Relaxed surfaces of BiIr3S6 (P-31c)

Miller indices refer to the conventional cell with roughly a = 6.2 Å, c = 12.7 Å. A slab's termination, or an adsorbate's site, needn't be the most stable one. Unless it was free, the lattice is the bulk crystal's, which may come from another functional.

A (0001) slab (4 Bi, 12 Ir and 24 S atoms), relaxed in r2SCAN:
40
Lattice="6.2209 0 0 0 10.7748 0 0 0 27.2501" pbc="T T F"
Bi 6.194 7.184 7.641
S 2.062 0.067 9.201
S 5.166 1.757 9.211
S 2.13 3.559 9.207
S 5.184 5.412 9.32
S 2.062 7.151 9.281
S 5.235 8.99 9.306
Ir 0.04 3.56 10.341
Ir 3.086 9.016 10.316
Ir 0.041 0.037 10.449
Ir 3.084 5.346 10.428
Ir 3.12 1.789 10.463
Ir 0.017 7.19 10.561
S 1.004 1.824 11.592
S 4.178 3.594 11.585
S 1.067 5.332 11.637
S 4.119 7.21 11.644
S 1.116 9.024 11.63
S 4.134 10.732 11.583
Bi 6.133 3.596 13.637
Bi 3.199 8.983 13.614
S 5.212 1.823 15.606
S 1.994 3.637 15.62
S 2.044 10.719 15.613
S 5.198 5.345 15.667
S 2.107 7.212 15.658
S 5.153 8.981 15.665
Ir 3.094 1.802 16.689
Ir 3.07 5.424 16.802
Ir 6.211 7.177 16.788
Ir 0.027 10.733 16.822
Ir 0.024 3.629 16.934
Ir 3.07 8.947 16.909
S 4.147 0.025 17.93
S 4.097 3.603 17.944
S 1.049 1.763 17.969
S 1.049 5.454 18.049
S 4.166 7.145 18.039
S 0.981 8.947 18.043
Bi 3.137 1.797 19.609

A (0001) slab (2 Bi, 6 Ir and 12 S atoms), relaxed in r2SCAN with the first 7 atoms held:
20
Lattice="6.2209 0 0 -3.1104 5.3874 0 0 0 25.226" pbc="T T F"
Ir 0 3.592 10.32
Ir 0 0 10.428
Ir 3.11 1.796 10.535
S 0.978 1.826 11.601
S -2.018 3.628 11.601
S 1.04 5.321 11.601
Bi 0 3.592 13.625
Bi 3.11 1.796 7.441
S 2.069 0.052 9.254
S 5.141 1.766 9.254
S 2.121 3.57 9.254
S -1.024 1.819 15.506
S 2.047 3.591 15.506
S -1.023 5.365 15.506
Ir 0 0 16.652
Ir 3.11 1.796 16.655
Ir 0 3.592 16.796
S 4.174 0.045 17.861
S 1.062 1.75 17.861
S 4.095 3.593 17.861
